Relaxed surfaces of Ba3Ta2O7 (I4/mmm)

Miller indices refer to the conventional cell with roughly a = 4.1 Å, c = 21.8 Å. A slab's termination, or an adsorbate's site, needn't be the most stable one. Unless it was free, the lattice is the bulk crystal's, which may come from another functional.

A (001) slab with O added as an adsorbate (6 Ba, 15 O and 4 Ta atoms), relaxed in RPBE with the first 14 atoms held:
25
Lattice="4.1447 4.1447 0 -4.1447 4.1447 0 0 0 24.1433" pbc="T T F"
O 0 0 6.723
Ba -2.072 2.072 6.673
Ba 2.072 2.072 6.673
O 0 4.145 6.723
Ta 0 0 8.713
O 0 2.072 8.73
O -2.072 4.145 8.73
Ta 0 4.145 8.713
O 2.072 4.145 8.73
O 0 6.217 8.73
O 0 0 10.822
Ba -2.072 2.072 10.822
Ba 2.072 2.072 10.822
O 0 4.145 10.822
O 0.044 2.067 12.819
O -2.072 4.174 12.786
O 2.072 4.167 12.848
O -0.044 6.212 12.819
Ta 0.015 0.038 13.019
Ta -0.015 4.183 13.019
O -4.061 4.068 14.874
O -0.084 4.068 14.874
Ba 2.072 2.315 15.244
Ba -2.072 3.089 16.667
O -2.072 5.197 17.239

A (001) slab (6 Ba, 14 O and 4 Ta atoms), relaxed in RPBE with the first 14 atoms held:
24
Lattice="4.1447 4.1447 0 -4.1447 4.1447 0 0 0 24.1433" pbc="T T F"
O 0 0 6.723
Ba -2.072 2.072 6.673
Ba 2.072 2.072 6.673
O 0 4.145 6.723
Ta 0 0 8.713
O 0 2.072 8.73
O -2.072 4.145 8.73
Ta 0 4.145 8.713
O 2.072 4.145 8.73
O 0 6.217 8.73
O 0 0 10.822
Ba -2.072 2.072 10.822
Ba 2.072 2.072 10.822
O 0 4.145 10.822
Ta 0 0.002 12.933
O 0.002 2.073 12.92
O -2.072 4.144 12.919
Ta 0 4.146 12.933
O 2.072 4.147 12.921
O -0.002 6.217 12.92
O -4.143 4.144 14.926
O -0.002 4.144 14.926
Ba -2.072 2.075 14.984
Ba 2.072 2.075 14.984

A (001) slab with Cl added as an adsorbate (6 Ba, 1 Cl, 14 O and 4 Ta atoms), relaxed in RPBE with the first 14 atoms held:
25
Lattice="4.1447 4.1447 0 -4.1447 4.1447 0 0 0 24.1433" pbc="T T F"
O 0 0 6.723
Ba -2.072 2.072 6.673
Ba 2.072 2.072 6.673
O 0 4.145 6.723
Ta 0 0 8.713
O 0 2.072 8.73
O -2.072 4.145 8.73
Ta 0 4.145 8.713
O 2.072 4.145 8.73
O 0 6.217 8.73
O 0 0 10.822
Ba -2.072 2.072 10.822
Ba 2.072 2.072 10.822
O 0 4.145 10.822
O 2.072 4.145 12.762
O 0 2.072 12.891
Ta 0.029 4.145 12.947
Ta 4.115 4.145 12.947
O 0 6.217 12.891
O -2.072 4.145 12.988
O 0.191 4.145 14.864
O 3.954 4.145 14.864
Ba -2.072 2.126 15.188
Ba -2.072 6.163 15.188
Cl -2.072 4.145 17.445

A (001) slab with Cl added as an adsorbate (6 Ba, 1 Cl, 14 O and 4 Ta atoms), relaxed in RPBE with the first 14 atoms held:
25
Lattice="4.1447 4.1447 0 -4.1447 4.1447 0 0 0 24.1433" pbc="T T F"
O 0 0 6.723
Ba -2.072 2.072 6.673
Ba 2.072 2.072 6.673
O 0 4.145 6.723
Ta 0 0 8.713
O 0 2.072 8.73
O -2.072 4.145 8.73
Ta 0 4.145 8.713
O 2.072 4.145 8.73
O 0 6.217 8.73
O 0 0 10.822
Ba -2.072 2.072 10.822
Ba 2.072 2.072 10.822
O 0 4.145 10.822
O -2.079 4.142 12.828
O 0.003 6.224 12.828
O 0.005 2.071 12.93
Ta -4.12 4.12 12.94
Ta 0.001 4.144 12.94
O 2.074 4.14 12.93
O -0.12 4.265 14.842
O -4.131 4.131 14.902
Ba -1.996 6.141 15.093
Ba -1.857 1.857 15.407
Cl 1.013 3.132 17.546

A (312) slab (24 Ba, 56 O and 16 Ta atoms), relaxed in r2SCAN:
96
Lattice="11.2095 0 0 -2.9733 12.5621 0 0 0 25.746" pbc="T T F"
O 6.222 12.194 7.699
Ba 5.387 8.203 7.779
O 6.956 1.677 8.011
O 0.826 4.609 8.125
O -0.55 10.88 8.236
Ta 8.762 1.379 8.336
Ba 9.05 8.86 8.432
O 10.549 2.298 8.517
Ta 1.246 2.963 8.831
O 7.437 6.385 8.791
Ba 5.843 3.837 8.939
Ba 1.696 9.824 8.85
O 3.128 3.361 9.101
O 0.079 7.538 9.336
O 4.384 10.409 9.28
Ta 6.241 11.086 9.281
O 1.673 0.989 9.356
Ba 9.773 5.006 9.501
O 8.256 11.206 9.745
Ba 2.379 5.964 9.823
Ta -0.956 11.728 9.842
O 8.309 2.613 10.037
O 6.693 8.833 10.039
O 5.085 6.525 10.433
O 0.923 12.014 10.356
Ba 6.476 0.257 10.48
O 0.833 3.417 10.627
Ta 6.986 6.946 10.571
O -0.713 9.812 10.726
O 9 7.423 10.953
Ba 10.538 1.112 11.114
Ta -0.198 7.929 11.192
O 7.398 5.072 11.267
O 1.69 8.463 11.446
O 5.924 11.278 11.393
Ba 3.189 2.035 11.461
O 5.798 2.753 11.556
Ba 4.376 8.991 11.648
O 0.173 6.033 11.776
Ta 7.777 3.156 11.885
O -1.374 12.307 11.948
O 9.751 3.664 12.201
Ba 8.229 9.892 12.237
O 8.069 1.231 12.533
Ta 0.53 4.131 12.548
O 6.639 7.56 12.581
O 2.471 4.57 12.672
Ba 0.894 10.836 12.82
Ba 5.112 5.178 12.926
O 3.536 11.444 13.074
O 0.911 2.221 13.213
O -0.633 8.454 13.164
Ta 5.476 11.884 13.198
Ba 8.986 6.122 13.508
O 7.465 12.35 13.545
O 7.38 3.707 13.798
Ta 1.203 0.296 13.861
O 5.833 9.981 13.97
Ba 1.63 7.023 14.098
O 3.181 0.699 14.19
Ba 5.79 1.417 14.285
O 4.316 7.551 14.3
O 0.082 4.736 14.353
O -1.391 10.942 14.479
Ba 9.651 2.34 14.632
Ta 6.204 8.085 14.554
O 8.216 8.591 14.793
O 6.719 6.202 15.02
O 8.147 0.035 15.119
Ta -0.98 9.068 15.175
Ba 2.504 3.195 15.266
O 0.921 9.489 15.313
O 5.083 4 15.39
O 0.67 0.839 15.709
O -0.687 7.181 15.707
Ta 6.962 4.286 15.904
Ba 3.627 10.05 15.923
O 8.959 4.808 16.001
Ba 7.443 11.008 16.245
O 7.307 2.463 16.39
O 5.927 8.476 16.41
Ta -0.235 4.928 16.465
O 1.623 5.605 16.466
O 5.851 0.091 16.645
Ba 0.163 12.177 16.807
Ta 7.734 0.489 16.915
Ba 4.311 6.19 16.896
O -1.43 9.629 16.955
O 9.64 1.154 17.229
Ba 8.166 7.154 17.314
Ta 0.218 2.073 17.41
O 6.556 5.134 17.51
O 5.181 11.405 17.621
O 2.023 1.775 17.735
O -0.216 3.82 18.047
Ba 0.619 7.811 17.967

A (103) slab (18 Ba, 42 O and 12 Ta atoms), relaxed in r2SCAN:
72
Lattice="8.1645 0 0 -2.0411 12.4425 0 0 0 26.461" pbc="T T F"
O 6.122 0.418 7.701
O -0.002 9.646 8.012
Ba 0.112 1.61 8.058
Ba 3.966 1.61 8.065
O 0.001 6.558 8.788
O 4.08 6.648 8.797
Ta -0.009 11.252 8.874
O 2.083 11.4 8.945
Ta 4.08 11.42 8.927
O 6.081 11.405 8.948
Ba 1.981 8.259 9.207
Ba 6.183 8.251 9.21
O 0.02 3.732 9.717
O 4.059 3.77 9.702
O 2.044 0.649 9.997
Ta 0.007 5.544 10.311
Ta 4.074 5.588 10.299
O 2.039 5.633 10.525
O 6.124 5.601 10.516
O 4.082 10.197 10.56
O -0.004 10.332 10.719
Ba 2.047 2.94 11.324
Ba 6.113 3.009 11.324
O -0.008 7.438 11.385
O 4.089 7.401 11.423
Ba 1.971 11.882 11.672
Ba 6.194 11.89 11.705
O -0.009 4.663 12.334
O 4.09 4.674 12.324
Ta 4.081 9.167 12.34
Ta 0 9.159 12.372
O 2.043 9.179 12.358
O 6.12 9.185 12.371
O 4.089 1.92 13.023
O -0.002 1.9 13.138
Ba 2.041 6.415 13.231
Ba 6.123 6.415 13.231
O 4.084 10.931 13.323
O -0.007 10.911 13.438
O 6.127 3.646 14.09
Ta 0.001 3.664 14.121
O 2.039 3.652 14.103
Ta 4.082 3.672 14.089
O -0.008 8.157 14.137
O 4.091 8.168 14.127
Ba 2.111 0.949 14.789
Ba 6.053 0.941 14.756
O -0.007 5.43 15.038
O 4.09 5.393 15.076
Ba 6.134 9.822 15.137
Ba 2.035 9.891 15.137
O 4.086 2.499 15.742
O 0 2.634 15.901
O 2.043 7.198 15.936
O 6.123 7.23 15.945
Ta 4.075 7.287 16.15
Ta 0.008 7.243 16.162
O 2.039 12.182 16.464
O 4.062 9.099 16.744
O 0.024 9.061 16.759
Ba 2.101 4.572 17.254
Ba 6.064 4.58 17.251
Ta 0.002 1.411 17.534
O 2 1.431 17.516
O 6.166 1.426 17.514
Ta 4.091 1.579 17.587
O 0.002 6.183 17.664
O 4.081 6.273 17.673
O 4.085 3.185 18.449
Ba 0.116 11.221 18.396
Ba 3.97 11.221 18.403
O 6.125 12.413 18.76

A (316) slab (27 Ba, 63 O and 18 Ta atoms), relaxed in r2SCAN:
108
Lattice="12.6088 0 0 5.2867 11.777 0 0 0 28.2927" pbc="T T F"
O 11.703 8.951 8.125
O 12.196 5.93 8.217
Ta 12.827 7.629 8.779
Ba 12.121 11.399 8.898
Ba 4.438 3.561 9.132
O 9.407 5.865 9.234
O 9.381 0.682 9.328
Ba 11.95 1.883 9.265
O 14.679 7.481 9.403
O 4.754 8.335 9.529
O 2.048 2.463 9.618
Ta 11.096 5.243 9.666
Ta 3.893 6.819 10.066
Ba 9.876 8.334 10.107
O 7.197 2.412 10.388
Ba 15.457 10.094 10.389
O 9.969 3.274 10.479
O 12.788 9.168 10.473
Ba 2.792 0.23 10.623
O 12.654 4.208 10.645
O 2.809 5.012 10.741
O 5.444 11.24 10.687
Ta 8.903 1.698 10.861
O 5.416 5.964 10.903
Ta 1.793 3.467 11.234
Ba 7.907 4.983 11.184
O 10.58 10.864 11.412
O 10.63 5.816 11.649
O 13.251 11.743 11.587
O 10.649 0.911 11.832
Ba 6.129 8.643 11.753
Ba 13.354 6.742 11.917
O 15.931 7.554 11.923
O 13.334 1.833 11.989
O 3.445 2.593 12.025
Ta 12.253 10.059 12.135
Ta 12.414 0.114 12.445
Ba 5.871 1.587 12.638
O 8.473 7.541 12.596
O 11.211 8.425 12.742
O 8.507 2.51 12.841
Ba 11.262 3.437 12.929
O 13.986 9.308 12.997
O 16.713 10.2 12.996
O 14.064 4.31 13.156
Ba 4.126 5.181 13.18
O 6.804 11.162 13.16
Ta 10.18 6.742 13.314
Ta 15.748 8.497 13.72
O 9.104 5.066 13.902
Ba 9.177 10.022 13.888
O 6.373 4.089 14.039
O 11.869 10.964 13.955
Ba 9.305 0.068 14.146
O 11.948 5.957 14.146
O 12.027 0.949 14.337
O 4.914 7.824 14.254
Ba 2.11 1.892 14.405
O 14.792 6.847 14.391
Ta 8.148 3.417 14.572
Ta 13.716 5.172 14.979
O 4.483 0.751 15.133
Ba 7.161 6.733 15.113
O 9.832 7.604 15.137
O 7.183 1.713 15.297
O 9.91 2.605 15.296
Ba 12.634 8.477 15.363
O 15.389 9.404 15.452
O 12.685 3.489 15.551
O 2.814 4.372 15.696
Ba 5.416 10.327 15.655
Ta 6.195 0.023 15.848
Ta 11.643 1.855 16.157
O 7.842 9.32 16.267
O 10.562 10.08 16.303
O 7.965 4.36 16.37
Ba 10.542 5.172 16.376
Ba 5.159 3.271 16.54
O 13.246 11.003 16.46
O 13.266 6.098 16.643
O 10.645 0.17 16.705
O 0.707 1.049 16.881
Ba 3.38 6.931 17.109
Ta 9.494 8.446 17.058
O 5.871 5.95 17.39
Ta 14.993 10.216 17.432
O 5.843 0.673 17.605
O 8.478 6.902 17.552
O 11.241 7.705 17.648
Ba 8.495 11.683 17.67
O 11.108 2.746 17.819
O 13.927 8.639 17.813
Ba 8.439 1.819 17.904
O 16.699 9.501 17.905
Ba 14.02 3.579 18.186
Ta 7.395 5.094 18.227
Ta 12.8 6.67 18.626
O 9.24 9.45 18.675
O 6.533 3.579 18.764
O 9.217 4.432 18.889
Ba 11.946 10.03 19.028
O 14.515 11.231 18.965
O 14.489 6.049 19.059
Ba 6.849 8.353 19.161
Ba 11.775 0.515 19.394
Ta 11.069 4.284 19.514
O 11.7 5.984 20.075
O 12.192 2.962 20.168

A (312) slab (24 Ba, 56 O and 16 Ta atoms), relaxed in r2SCAN:
96
Lattice="11.2095 0 0 -2.9733 12.5621 0 0 0 26.5411" pbc="T T F"
Ba 4.036 0.812 7.935
O 8.162 3.698 8.041
O -0.462 10.731 8.497
O 6.487 1.562 8.581
O 1.616 0.654 8.682
Ba 8.635 8.901 8.679
Ta 8.379 2 8.759
O 10.421 2.308 8.967
O 8.762 0.025 9.25
Ta 1.186 2.432 9.221
Ba 1.622 9.494 9.156
O 3.074 2.945 9.298
Ba 5.907 4.248 9.258
O 7.425 6.458 9.311
O 0.092 7.333 9.696
Ba 9.68 5.031 9.819
O 4.157 10.309 9.813
Ta 5.978 10.782 9.883
O 8.246 11.18 10.082
Ta -1.06 11.663 10.066
O 0.87 12.309 10.38
Ba 2.371 5.823 10.485
O 8.132 2.488 10.575
O 6.562 8.871 10.591
O 0.815 3.655 10.787
Ba 6.48 0.219 10.953
O 5.023 6.416 11.013
O -0.626 9.832 10.966
Ta 6.907 6.975 11.056
O 8.948 7.49 11.368
Ba 10.384 1.042 11.46
Ta -0.275 7.903 11.506
O 7.368 5.076 11.742
O 1.696 8.384 11.751
Ba 3.196 2.066 11.881
O 5.961 11.313 11.855
O 5.779 2.726 12.174
O 0.103 6.038 12.164
Ba 4.326 8.942 12.215
O -1.367 12.28 12.157
Ta 7.714 3.182 12.466
O 9.704 3.639 12.572
Ba 8.242 9.896 12.635
Ta 0.487 4.119 12.799
O 2.461 4.615 13.008
O 8.082 1.248 13.13
O 6.626 7.53 13.079
Ba 0.865 10.838 13.054
O 0.897 2.204 13.411
Ba 5.141 5.176 13.487
O -0.619 8.484 13.462
O 3.545 11.399 13.534
Ta 5.52 11.895 13.742
Ba 8.973 6.118 13.906
O 7.512 12.375 13.969
Ta 1.266 0.27 14.075
Ba 1.68 7.072 14.326
O 3.201 0.726 14.367
O 7.373 3.734 14.384
O 5.903 9.976 14.377
Ba 5.783 1.386 14.66
O 0.045 4.701 14.686
O 4.311 7.63 14.79
O -1.362 10.938 14.799
Ta 6.281 8.111 15.035
Ba 9.805 2.41 15.081
O 8.268 8.524 15.173
Ta -0.901 9.039 15.485
O 0.983 9.598 15.528
Ba 2.5 3.233 15.589
O 6.633 6.182 15.575
O 5.191 12.359 15.754
O 0.847 0.963 15.966
O -0.556 7.143 15.95
Ba 3.636 10.191 16.056
O 5.136 3.705 16.162
Ta 7.067 4.351 16.475
O 8.97 4.834 16.459
Ta 0.029 5.232 16.658
O 1.85 5.705 16.728
Ba 7.536 10.983 16.722
O 5.915 8.681 16.845
O 5.905 0.507 17.243
O -1.419 9.556 17.23
Ta 7.793 1.02 17.32
O 0.217 3.427 17.291
Ba 0.099 11.766 17.283
Ba 4.384 6.52 17.385
O 9.768 1.144 17.574
Ta 0.6 1.452 17.782
O 7.364 2.798 17.859
Ba 8.581 7.113 17.862
O 2.492 1.89 17.96
O 6.469 5.283 18.044
O -2.156 12.316 18.5
Ba 4.944 2.64 18.606

A (314) slab (27 Ba, 63 O and 18 Ta atoms), relaxed in r2SCAN:
108
Lattice="11.2095 0 0 1.4867 12.8233 0 0 0 27.7524" pbc="T T F"
O 9.867 9.347 7.982
O 8.405 11.94 8.23
Ba 4.357 8.595 8.399
Ta 10.051 11.157 8.553
Ba 6.98 1.66 8.749
O 1.576 0.312 8.772
Ba 11.052 5.412 8.824
O 2.358 6.709 8.891
O 11.976 11.471 8.967
O 9.025 3.502 9.124
O 7.351 8.405 9.26
Ta 2.753 11.423 9.317
Ta 9.212 8.319 9.49
Ba 3.876 4.763 9.727
Ba 10.598 1.418 9.913
O 1.564 3.284 10.019
O 4.561 11.093 10.018
O 2.389 9.376 10.052
O 11.2 7.798 10.183
O 9.851 12.546 10.303
O 8.902 6.107 10.359
Ba 7.186 10.922 10.387
O 6.55 4.454 10.55
Ta 1.955 7.581 10.543
Ba 3.144 1.016 10.763
Ta 8.446 4.256 10.759
O 3.894 7.299 11.127
O 2.284 11.935 11.317
O 1.536 5.706 11.352
O 8.153 2.314 11.48
O 10.463 4.022 11.463
Ba 6.601 7.05 11.508
O 8.913 8.689 11.547
Ba 11.278 10.385 11.523
O 5.874 0.622 11.595
Ta 1.238 3.777 11.822
Ta 7.797 0.397 12.049
O 3.176 3.613 12.312
Ba 3.883 9.908 12.332
O 0.903 1.86 12.401
O 1.598 8.261 12.549
Ba 10.426 6.587 12.617
O 9.768 0.202 12.666
O 8.871 11.329 12.714
O 8.09 4.865 12.818
Ba 5.841 3.178 12.857
O 6.521 9.655 12.876
Ta 2.053 12.772 13.124
Ta 8.472 9.417 13.325
O 3.984 12.618 13.536
Ba 3.131 6.13 13.597
O 0.849 4.426 13.795
O 1.686 10.886 13.814
Ba 9.723 2.771 13.876
O 8.037 7.481 13.938
O 10.466 9.183 13.876
O 7.387 1.117 13.957
O 5.738 5.748 14.217
Ba 6.592 12.236 14.155
Ta 1.251 8.95 14.428
Ta 7.67 5.595 14.628
O 0.146 0.678 14.934
Ba 2.396 2.365 14.895
O 3.202 8.711 14.877
O 0.851 7.037 15.038
O 9.678 5.341 15.086
Ba 10.506 11.78 15.135
O 8.125 10.106 15.204
O 5.06 1.929 15.441
O 7.333 3.683 15.351
Ba 5.84 8.458 15.42
Ta 11.649 5.146 15.704
Ta 6.998 1.766 15.93
O 2.362 4.921 16.157
Ba 9.654 7.981 16.23
O 12.019 9.677 16.205
Ba 3.122 11.316 16.245
O 8.983 1.521 16.29
O 11.293 3.229 16.273
O 7.439 6.431 16.435
O 8.187 12.66 16.4
O 5.828 11.067 16.625
Ta 11 1.287 16.993
Ba 5.092 4.527 16.989
O 1.687 1.089 17.202
Ta 7.768 10.785 17.21
O 11.081 5.82 17.45
Ba 2.537 7.444 17.365
O 12.03 12.26 17.393
O 9.733 10.568 17.57
O 6.672 2.259 17.734
O 5.162 7.273 17.734
O 7.334 8.99 17.7
Ba 8.848 4.124 17.839
Ba 4.36 0.78 18.026
Ta 11.72 10.047 18.263
Ta 6.97 6.943 18.435
O 2.372 9.962 18.492
O 10.421 2.041 18.628
O 8.956 6.895 18.786
Ba 8.394 0.131 18.929
O 7.365 11.657 18.862
Ba 1.256 3.883 19.003
O 6.66 5.231 18.98
Ta 10.881 7.209 19.199
Ba 5.366 9.771 19.354
O 1.318 6.426 19.522
O 11.065 9.02 19.771

A (211) slab (18 Ba, 42 O and 12 Ta atoms), relaxed in r2SCAN with the first 26 atoms held:
72
Lattice="9.1282 0 0 2.7385 10.8698 0 0 0 26.5485" pbc="T T F"
Ba 1.826 4.331 11.372
O 6.39 2.354 11.538
Ba 1.826 0.307 11.711
O 9.128 9.129 11.883
Ba 4.564 7.152 12.05
O 4.564 4.48 12.275
Ta 4.564 2.432 12.448
O 9.128 2.431 12.448
O 4.564 0.383 12.62
O 2.738 9.206 12.793
Ta 7.303 9.205 12.793
O 7.303 7.157 12.966
Ba 7.303 4.484 13.191
O 2.738 2.507 13.358
Ba 7.303 0.46 13.53
O 5.477 9.283 13.703
Ba 10.041 7.306 13.869
O 10.041 4.633 14.094
Ta 0.913 2.585 14.267
O 5.477 2.584 14.267
O 0.913 0.537 14.44
Ta 3.651 9.358 14.612
O 8.215 9.359 14.612
O 3.651 7.31 14.785
Ba 3.651 4.637 15.01
O 8.215 2.66 15.177
Ba 0.24 0.308 8.007
O 4.46 2.079 7.969
O 7.196 8.763 8.317
Ba 2.789 6.939 8.444
Ta 2.873 2.325 8.83
O 2.839 4.219 8.844
O 7.373 2.043 8.908
O 2.683 0.028 9.062
Ta 5.557 8.908 9.096
O 10.109 8.879 9.206
Ba 5.622 4.115 9.259
Ba 5.54 0.137 9.448
O 5.34 6.932 9.446
O 0.914 2.204 9.843
Ba 8.211 7.089 10.086
O 3.6 9.01 10.133
Ta 8.227 2.354 10.556
O 8.153 4.31 10.575
O 3.586 2.166 10.723
O 8.224 0.234 10.841
Ta 10.953 9.073 10.9
O 1.846 7.057 11.123
O 6.287 9.065 11.081
Ba 3.766 0.581 15.152
O 10.893 9.423 15.345
Ba 6.61 7.33 15.597
O 6.201 4.685 16.037
O 1.786 2.757 16.135
O 6.481 0.684 16.255
Ta 6.477 2.699 16.266
O 9.277 7.484 16.487
Ta 9.288 9.477 16.59
O 4.068 9.599 16.631
Ba 9.32 4.739 16.858
O 7.55 9.523 17.496
Ba 9.116 0.877 17.57
Ta 3.182 2.701 17.627
Ba 2.76 7.517 17.57
O 2.819 0.731 17.73
O 3.151 4.67 17.651
O 7.627 3.133 17.76
Ta 5.642 9.543 17.768
O 5.055 2.653 17.88
O 5.391 7.646 17.993
O 10.417 9.597 18.035
Ba 5.659 4.986 18.647

A (110) slab (12 Ba, 28 O and 8 Ta atoms), relaxed in r2SCAN:
48
Lattice="5.7732 0 0 -2.8866 10.8314 0 0 0 27.3463" pbc="T T F"
O -1.447 8.707 8.076
O 1.447 8.707 8.076
Ba 2.887 10.763 8.595
Ba 2.887 6.892 9.097
Ta 0 8.771 9.205
Ba 0 4.141 9.269
Ta 2.887 2.099 9.517
O 2.887 3.996 9.516
O 0 10.78 9.451
O 0 6.758 9.57
O 1.308 1.907 10.593
O 4.465 1.907 10.593
O -1.458 8.757 10.894
O 1.458 8.757 10.894
O 0 4.015 12.042
Ta 0 2.02 12.13
Ba 0 6.843 12.191
Ta 2.887 8.766 12.23
Ba 0 10.767 12.2
Ba 2.887 4.041 12.27
O 2.887 6.752 12.318
O 2.887 10.807 12.307
O 1.451 2.059 13.619
O 4.322 2.059 13.619
O -1.451 8.772 13.727
O 1.451 8.772 13.727
O 2.887 0.025 15.039
O 2.887 4.08 15.029
Ba 0 0.064 15.147
Ta 2.887 2.065 15.117
Ba 2.887 6.791 15.076
Ba 0 3.988 15.155
Ta 0 8.811 15.216
O 0 6.817 15.304
O 1.458 2.074 16.452
O 4.315 2.074 16.452
O -1.308 8.925 16.754
O 1.308 8.925 16.754
O 0 4.074 17.776
O 2.887 6.836 17.831
Ta 2.887 8.732 17.83
O 0 0.051 17.896
Ta 0 2.061 18.142
Ba 0 6.69 18.077
Ba 2.887 3.939 18.249
Ba 2.887 0.068 18.751
O 1.447 2.125 19.271
O 4.326 2.125 19.271

A (101) slab (18 Ba, 42 O and 12 Ta atoms), relaxed in r2SCAN:
72
Lattice="8.1645 0 0 -2.0411 11.0221 0 0 0 27.8349" pbc="T T F"
Ba 6.115 10.66 7.992
O 1.978 2.206 8.372
O 6.193 2.196 8.371
Ba 4.09 3.778 8.542
Ba -0.004 3.887 8.65
O -0.008 6.505 9.335
O 4.09 6.481 9.304
O 2.043 8.5 9.548
Ta 4.045 8.348 9.557
Ta 0.041 8.375 9.57
O 6.121 8.486 9.656
O -0.054 10.634 9.912
O 4.138 10.635 9.916
Ta 2.053 1.561 10.173
Ta 6.113 1.556 10.174
O 0.001 1.593 10.256
O 4.083 1.638 10.263
O 2.025 3.589 10.711
O 6.141 3.588 10.707
Ba 2.047 6.222 11.214
Ba 6.119 6.223 11.219
O 4.093 8.34 11.591
O -0.015 8.352 11.595
Ba 2.045 10.239 11.822
Ba 6.121 10.232 11.901
O 2.045 1.231 12.264
O 6.121 1.232 12.265
Ba 0.001 3.165 12.619
Ba 4.082 3.168 12.618
O 0.003 5.872 13.17
O 4.079 5.87 13.174
Ta -0.003 7.874 13.563
O 2.041 7.868 13.557
Ta 4.084 7.873 13.561
O 6.122 7.859 13.572
O 0 9.888 13.917
O 4.082 9.888 13.917
O 0 0.886 14.278
Ta 2.044 0.88 14.272
O 4.083 0.895 14.263
Ta 6.122 0.881 14.274
O 2.038 2.882 14.665
O 6.127 2.884 14.661
Ba 2.041 5.589 15.216
Ba 6.124 5.586 15.217
O -0.004 7.523 15.571
O 4.085 7.522 15.57
Ba 2.043 9.545 15.934
Ba 6.12 9.538 16.013
O 2.056 0.402 16.24
O 6.113 0.414 16.244
Ba -0.006 2.532 16.621
Ba 4.086 2.531 16.615
O 0.016 5.165 17.124
O 4.065 5.166 17.128
O 6.122 7.116 17.572
O 2.04 7.162 17.579
Ta -0.011 7.193 17.662
Ta 4.093 7.198 17.661
O 0.054 9.143 17.923
O 4.027 9.142 17.918
O 4.085 0.268 18.179
O -0.002 0.254 18.287
Ta 2 0.379 18.264
Ta 6.16 0.406 18.277
O 2.049 2.249 18.5
O 6.115 2.273 18.531
Ba 2.045 4.867 19.185
Ba 6.115 4.976 19.293
O 0.063 6.548 19.463
O 4.013 6.558 19.464
Ba 2.049 9.116 19.843

A (211) slab (18 Ba, 42 O and 12 Ta atoms), relaxed in r2SCAN with the first 26 atoms held:
72
Lattice="9.1282 0 0 2.7385 10.8698 0 0 0 26.5426" pbc="T T F"
O 6.39 2.354 11.366
Ba 1.826 0.307 11.538
O 9.128 9.129 11.711
Ba 4.564 7.152 11.878
O 4.564 4.48 12.103
Ta 4.564 2.432 12.275
O 9.128 2.431 12.275
O 4.564 0.383 12.448
O 2.738 9.206 12.62
Ta 7.303 9.205 12.621
O 7.303 7.157 12.793
Ba 7.303 4.484 13.018
O 2.738 2.507 13.185
Ba 7.303 0.46 13.358
O 5.477 9.283 13.53
Ba 10.041 7.306 13.697
O 10.041 4.633 13.922
Ta 0.913 2.585 14.095
O 5.477 2.584 14.095
O 0.913 0.537 14.267
Ta 3.651 9.358 14.44
O 8.215 9.359 14.44
O 3.651 7.31 14.612
Ba 3.651 4.637 14.838
O 8.215 2.66 15.004
Ba 3.651 0.613 15.177
Ba 2.759 10.813 7.892
O 7.149 8.832 8.146
Ba 2.713 6.848 8.317
O 7.049 2.051 8.774
O 2.554 0.167 8.919
O 2.838 4.148 8.857
Ta 5.499 8.859 8.929
O 0.607 2.215 9.04
Ta 2.515 2.266 8.969
O 10.144 8.919 9.005
O 5.326 6.93 9.216
Ba 5.492 4.178 9.275
Ba 5.451 0.054 9.486
Ba 8.201 7.095 9.906
O 3.611 8.993 9.953
O 3.925 2.149 10.335
Ta 8.081 2.334 10.316
O 8.139 4.308 10.368
O 8.24 0.259 10.61
O 6.302 9.13 10.85
Ta 10.943 9.068 10.771
O 1.841 7.053 10.924
Ba 1.723 4.437 11.327
O 10.878 9.387 15.177
Ba 6.581 7.327 15.468
O 6.334 4.699 15.709
O 1.927 2.762 15.808
O 6.484 0.657 16.029
Ta 6.387 2.693 15.989
O 9.199 7.481 16.282
Ta 9.223 9.466 16.384
O 3.996 9.687 16.494
O 4.605 2.743 16.726
Ba 9.152 4.698 16.836
O 7.45 9.595 17.246
O 2.846 4.812 17.382
Ba 2.676 7.501 17.408
O 7.279 3.016 17.641
Ta 5.536 9.536 17.631
O 2.688 0.802 17.725
Ba 8.907 0.87 17.7
Ta 2.652 2.778 17.732
O 5.295 7.686 17.855
O 10.283 9.551 17.889
Ba 5.345 4.671 18.464
O 1.087 3.013 18.644

A (213) slab (18 Ba, 42 O and 12 Ta atoms), relaxed in r2SCAN with the first 27 atoms held:
72
Lattice="9.1282 0 0 -0.9128 11.1723 0 0 0 26.3148" pbc="T T F"
Ba 3.651 5.705 11.335
O 0.913 1.566 11.44
Ba 6.39 8.599 11.545
O 8.215 3.782 11.821
Ta 0 10.745 11.944
O 4.564 10.747 11.943
O 6.39 5.999 12.202
Ba 3.651 1.79 12.325
O 0 8.753 12.448
O 1.826 4.006 12.706
Ta 6.39 4.007 12.706
O 7.303 10.97 12.828
Ba 0 6.153 13.105
O 6.39 2.014 13.21
Ba 2.738 9.047 13.315
O 4.564 4.229 13.591
O 1.826 0.022 13.713
Ta 6.39 0.021 13.714
O 2.738 6.447 13.972
Ba 0 2.237 14.095
O 5.477 9.2 14.218
Ta 2.738 4.454 14.476
O 7.303 4.453 14.476
O 4.564 0.246 14.598
Ba 5.477 6.6 14.875
O 2.738 2.461 14.98
Ba 8.215 9.494 15.085
O 8.205 10.304 7.428
Ba 3.971 7.566 7.825
Ta 6.884 9.314 8.145
O 6.218 2.877 8.364
Ba 1.792 0.905 8.553
O 2.593 9.715 8.559
O 4.55 5.145 8.785
O 7.436 7.758 8.995
Ta 4.613 3.281 9.131
Ba 7.445 5.043 9.172
O 5.449 10.066 9.177
O 0.047 3.018 9.275
O 4.46 1.054 9.725
Ba 0.799 8.216 9.792
Ta 3.572 10.318 10.079
O 2.733 3.333 10.16
Ba 7.316 1.337 10.32
O -0.826 10.338 10.278
O 0.86 5.533 10.534
O 3.724 8.325 10.629
Ta 0.936 3.591 10.831
O 5.404 3.458 11.02
O 1.849 10.475 11.105
O 0.921 4.656 15.319
O 7.392 0.531 15.367
Ta 2.719 0.423 15.603
O 8.18 6.831 15.733
O 1.872 9.675 15.872
Ba 5.435 2.644 16.15
O 3.675 4.975 16.234
O 0.91 0.686 16.259
Ta 8.166 4.853 16.347
Ba 1.688 7.06 16.593
O 8.235 2.912 16.669
O 6.39 5.188 17.145
O 3.579 0.973 17.176
Ta 8.08 0.667 17.272
Ba 4.265 9.972 17.507
O 7.236 9.986 17.589
Ba 1.595 2.987 17.786
O 0.106 5.37 17.844
Ta 4.564 5.995 17.821
O 6.487 1.049 18.064
O 3.55 7.431 18.352
Ba 7.574 7.384 18.468
